Relaxed structures: I4/mmm In(101) on Fd-3m LaMg2(110)

11 cells of In(101) on 2 of LaMg2(110), with [1-2-1] along [001]; the film is strained by +4.8% and −1.2% in the plane and −2.7% along its normal. The learned potential PET-MAD placed the film on the substrate, for up to three pairs of terminations. DFT then relaxed up to 6 Å on each side of the interface, with the rest of the substrate held and the rest of the film rigid, and the same atoms of each slab alone.

The interface (In55La16Mg32), relaxed in r2SCAN+rVV10:
103
Lattice="0 8.7588 0 -12.3869 0 0 0 0 38.4" pbc="T T F"
Mg -6.197 3.425 7.439
Mg -0.003 3.425 7.439
Mg -9.288 7.51 7.435
Mg -3.094 7.51 7.435
Mg -10.844 1.086 8.884
Mg -7.747 1.092 8.889
Mg -4.651 1.086 8.884
Mg -1.553 1.092 8.889
La -9.3 4.386 8.918
La -3.107 4.386 8.918
La -12.38 6.554 8.917
La -6.187 6.554 8.917
Mg -6.194 3.299 10.434
Mg 0 3.299 10.434
Mg -9.29 7.641 10.431
Mg -3.097 7.641 10.431
La -9.289 2.196 11.941
La -3.095 2.196 11.941
La -6.199 8.752 11.946
La -0.006 8.752 11.946
Mg -10.837 5.472 11.965
Mg -7.742 5.475 11.965
Mg -4.643 5.472 11.965
Mg -1.548 5.475 11.965
Mg -6.193 3.27 13.519
Mg -0.004 3.271 13.513
Mg -9.292 7.684 13.521
Mg -3.107 7.682 13.514
La -9.286 4.425 15.041
La -0.007 6.564 15.019
Mg -10.837 1.104 15.074
Mg -7.741 1.086 15.071
Mg -4.65 1.096 15.07
Mg -1.548 1.116 15.068
La -3.096 4.443 15.066
La -6.212 6.512 15.083
Mg -12.383 3.306 16.548
Mg -6.187 3.275 16.593
Mg -9.298 7.687 16.605
Mg -3.095 7.697 16.563
Mg -10.828 5.487 18.04
Mg -1.568 5.511 18.084
La -9.22 2.214 18.222
La -3.103 2.256 18.246
Mg -7.744 5.497 18.169
Mg -4.658 5.477 18.166
La -0.027 0.111 18.314
La -6.194 8.659 18.303
In -0.013 3.398 19.484
In -3.025 7.732 19.511
In -6.245 3.186 19.565
In -9.482 7.685 19.604
In -12.365 6.416 20.553
In -3.272 4.4 20.727
In -9.216 4.479 20.686
In -6.084 6.453 20.801
In -4.644 1.046 21.05
In -1.536 1.301 21.115
In -10.641 1.557 21.056
In -7.596 0.547 21.194
In -9.73 7.192 22.807
In -11.215 4.078 23.048
In -7.558 5.017 23.204
In -4.329 5.769 23.198
In -5.513 2.624 23.315
In -1.916 3.303 23.323
In -1.002 6.397 23.256
In -3.143 8.657 23.318
In -12.014 0.498 23.366
In -8.688 1.912 23.431
In -10.061 0.409 25.796
In -6.683 1.205 25.796
In -3.304 2.002 25.796
In -12.313 2.798 25.796
In -8.935 3.594 25.796
In -5.557 4.39 25.796
In -2.178 5.186 25.796
In -11.187 5.983 25.796
In -7.809 6.779 25.796
In -4.43 7.575 25.796
In -1.052 8.371 25.796
In -4.769 0.698 28.352
In -1.39 1.494 28.352
In -10.399 2.291 28.352
In -7.021 3.087 28.352
In -3.642 3.883 28.352
In -0.264 4.679 28.352
In -9.273 5.476 28.352
In -5.895 6.272 28.352
In -2.516 7.068 28.352
In -11.525 7.864 28.352
In -8.147 8.661 28.352
In -2.854 0.224 31.006
In -11.862 1.02 31.006
In -8.484 1.816 31.006
In -5.106 2.612 31.006
In -1.728 3.409 31.006
In -10.736 4.205 31.006
In -7.358 5.001 31.006
In -3.98 5.797 31.006
In -0.602 6.594 31.006
In -9.61 7.39 31.006
In -6.232 8.186 31.006

The strained slab of I4/mmm In(101) alone (In55), relaxed in r2SCAN+rVV10:
55
Lattice="0 8.7588 0 -12.3869 0 0 0 0 24" pbc="T T F"
In -5.091 0.621 6.806
In -1.713 1.417 6.807
In -10.724 2.217 6.803
In -7.341 3.011 6.803
In -3.967 3.808 6.803
In -0.59 4.604 6.803
In -9.594 5.398 6.801
In -6.219 6.2 6.806
In -2.839 6.992 6.804
In -11.847 7.788 6.808
In -8.473 8.587 6.806
In -3.105 0.174 9.42
In -12.11 0.971 9.42
In -8.734 1.766 9.418
In -5.356 2.564 9.419
In -1.979 3.359 9.418
In -10.988 4.155 9.417
In -7.611 4.95 9.418
In -4.232 5.748 9.418
In -0.856 6.543 9.419
In -9.863 7.336 9.419
In -6.485 8.136 9.42
In -10.162 0.508 11.999
In -6.784 1.304 11.999
In -3.405 2.1 11.999
In -0.027 2.897 11.999
In -9.036 3.693 11.999
In -5.658 4.489 11.999
In -2.279 5.285 11.999
In -11.288 6.082 11.999
In -7.91 6.878 11.999
In -4.532 7.674 11.999
In -1.153 8.47 11.999
In -8.248 0.001 14.556
In -4.87 0.797 14.556
In -1.492 1.593 14.556
In -10.5 2.389 14.556
In -7.122 3.186 14.556
In -3.744 3.982 14.556
In -0.365 4.778 14.556
In -9.374 5.574 14.556
In -5.996 6.371 14.556
In -2.618 7.167 14.556
In -11.626 7.963 14.556
In -2.955 0.323 17.209
In -11.963 1.119 17.209
In -8.585 1.915 17.209
In -5.207 2.712 17.209
In -1.829 3.508 17.209
In -10.837 4.304 17.209
In -7.459 5.1 17.209
In -4.081 5.896 17.209
In -0.703 6.693 17.209
In -9.711 7.489 17.209
In -6.333 8.285 17.209

The interface (In55La16Mg32), relaxed in r2SCAN+rVV10:
103
Lattice="0 8.7588 0 -12.3869 0 0 0 0 38.4" pbc="T T F"
Mg -6.196 3.549 7.345
Mg -0.003 3.549 7.345
Mg -10.851 1.199 8.784
Mg -7.743 1.201 8.786
Mg -4.658 1.199 8.784
Mg -1.55 1.201 8.786
La -9.296 4.404 8.807
La -3.102 4.404 8.807
La -12.383 6.64 8.895
La -6.19 6.64 8.895
Mg -9.289 7.663 10.181
Mg -3.096 7.663 10.181
Mg -6.195 3.361 10.315
Mg -0.001 3.361 10.315
La -6.197 8.706 11.717
La -0.003 8.706 11.717
La -9.295 2.219 11.807
La -3.101 2.219 11.807
Mg -10.829 5.491 11.828
Mg -7.748 5.498 11.828
Mg -4.635 5.491 11.828
Mg -1.555 5.498 11.828
Mg -6.193 3.285 13.332
Mg 0 3.285 13.332
Mg -9.29 7.664 13.332
Mg -3.097 7.664 13.332
La -9.293 4.393 14.847
Mg -10.837 1.072 14.879
Mg -7.754 1.082 14.881
Mg -4.633 1.087 14.896
Mg -1.563 1.075 14.901
La -3.096 4.381 14.862
La -6.216 6.539 14.887
La -0.007 6.543 14.936
Mg -0.022 3.256 16.344
Mg -6.199 3.247 16.367
Mg -9.296 7.658 16.477
Mg -3.096 7.674 16.482
Mg -4.696 5.476 17.803
Mg -7.746 5.474 17.932
La -0.01 8.618 17.949
Mg -10.818 5.412 17.967
Mg -1.577 5.376 18.034
La -6.187 8.729 17.971
La -9.254 2.192 18.112
La -3.125 2.236 18.316
In -12.263 3.042 19.164
In -6.309 3.102 19.284
Mg -3.168 7.458 19.619
Mg -9.35 7.57 19.644
In -9.09 4.52 20.547
In -0.023 6.535 20.459
In -6.378 6.777 20.55
In -4.281 4.682 20.578
In -1.403 0.728 20.867
In -10.744 1.19 20.885
In -4.64 0.955 20.983
In -7.738 1.073 20.995
In -1.59 3.966 21.252
In -10.501 6.178 22.898
In -7.07 5.279 23.081
In -1.607 6.917 23.108
In -5.888 2.3 23.333
In -9.163 2.865 23.252
In -4.739 7.639 23.319
In -8.304 8.25 23.417
In -11.709 0.334 23.469
In -2.514 1.462 23.456
In -12.166 3.69 23.489
In -3.64 4.544 23.476
In -5.818 0.241 25.967
In -9.196 1.037 25.967
In -0.188 1.833 25.967
In -3.566 2.629 25.967
In -6.944 3.426 25.967
In -10.322 4.222 25.967
In -1.314 5.018 25.967
In -4.692 5.814 25.967
In -8.07 6.611 25.967
In -11.448 7.407 25.967
In -2.44 8.203 25.967
In -3.904 0.748 28.524
In -7.282 1.544 28.524
In -10.661 2.34 28.524
In -1.652 3.137 28.524
In -5.03 3.933 28.524
In -8.408 4.729 28.524
In -11.787 5.526 28.524
In -2.778 6.322 28.524
In -6.156 7.118 28.524
In -9.534 7.914 28.524
In -0.526 8.71 28.524
In -10.998 0.426 31.177
In -1.989 1.222 31.177
In -5.367 2.018 31.177
In -8.746 2.815 31.177
In -12.124 3.611 31.177
In -3.115 4.407 31.177
In -6.494 5.203 31.177
In -9.872 6 31.177
In -0.863 6.796 31.177
In -4.241 7.592 31.177
In -7.62 8.389 31.177

The interface (In55La16Mg32), relaxed in r2SCAN+rVV10:
103
Lattice="0 8.7588 0 -12.3869 0 0 0 0 35.84" pbc="T T F"
Mg -10.84 5.476 6.58
Mg -7.747 5.47 6.578
Mg -4.647 5.476 6.58
Mg -1.554 5.47 6.578
La -9.287 2.269 6.684
La -3.093 2.269 6.684
La -6.198 8.668 6.688
La -0.005 8.668 6.688
Mg -6.193 3.209 7.906
Mg 0.001 3.209 7.906
Mg -9.289 7.732 7.911
Mg -3.096 7.732 7.911
La -9.294 4.299 9.426
La -3.101 4.299 9.426
La -6.197 6.649 9.422
La -0.003 6.649 9.422
Mg -10.838 1.097 9.544
Mg -7.739 1.092 9.545
Mg -4.644 1.097 9.544
Mg -1.545 1.092 9.545
Mg -6.193 3.285 11.013
Mg 0 3.285 11.013
Mg -9.29 7.664 11.013
Mg -3.097 7.664 11.013
La -12.379 0.049 12.541
La -9.275 2.155 12.543
La -3.102 2.161 12.539
Mg -10.835 5.47 12.546
Mg -7.75 5.474 12.55
La -6.191 0.071 12.571
Mg -4.64 5.474 12.561
Mg -1.555 5.465 12.561
Mg 0.001 3.32 14.127
Mg -9.287 7.649 14.119
Mg -3.1 7.646 14.106
Mg -6.185 3.342 14.159
Mg -10.849 1.093 15.549
Mg -1.477 1.071 15.469
Mg -7.772 1.153 15.582
Mg -4.605 1.162 15.621
La -6.206 6.651 15.612
La -12.364 6.54 15.685
La -9.323 4.384 15.773
La -3.113 4.394 15.898
Mg -2.959 7.755 17.128
Mg -6.279 3.385 17.244
Mg -9.35 7.751 17.226
Mg -12.347 3.258 17.259
In -6.253 0.227 18.032
In -2.565 1.88 18.002
In -9.538 2.014 18.118
In -12.304 8.653 18.099
In -4.78 5.986 18.548
In -1.468 5.606 18.622
In -7.77 5.665 18.593
In -10.8 5.458 18.699
In -4.474 3.262 19.667
In -3.827 8.644 19.918
In -0.013 2.016 20.138
In -7.388 2.849 20.096
In -8.422 8.454 20.071
In -3.152 5.651 21.212
In -0.061 4.808 21.306
In -1.286 8.219 21.311
In -6.303 6.313 21.411
In -9.101 4.995 21.469
In -10.816 7.597 21.544
In -9.89 1.958 21.637
In -5.969 0.747 21.701
In -2.6 2.383 21.691
In -11.21 0.504 24.166
In -7.832 1.3 24.166
In -4.454 2.096 24.166
In -1.075 2.892 24.166
In -10.084 3.689 24.166
In -6.706 4.485 24.166
In -3.328 5.281 24.166
In -12.336 6.077 24.166
In -8.958 6.874 24.166
In -5.58 7.67 24.166
In -2.201 8.466 24.166
In -5.918 0.793 26.722
In -2.54 1.589 26.722
In -11.548 2.385 26.722
In -8.17 3.182 26.722
In -4.792 3.978 26.722
In -1.413 4.774 26.722
In -10.422 5.57 26.722
In -7.044 6.367 26.722
In -3.666 7.163 26.722
In -0.287 7.959 26.722
In -9.296 8.755 26.722
In -4.003 0.318 29.376
In -0.625 1.115 29.376
In -9.633 1.911 29.376
In -6.255 2.707 29.376
In -2.877 3.503 29.376
In -11.886 4.3 29.376
In -8.507 5.096 29.376
In -5.129 5.892 29.376
In -1.751 6.689 29.376
In -10.759 7.485 29.376
In -7.381 8.281 29.376
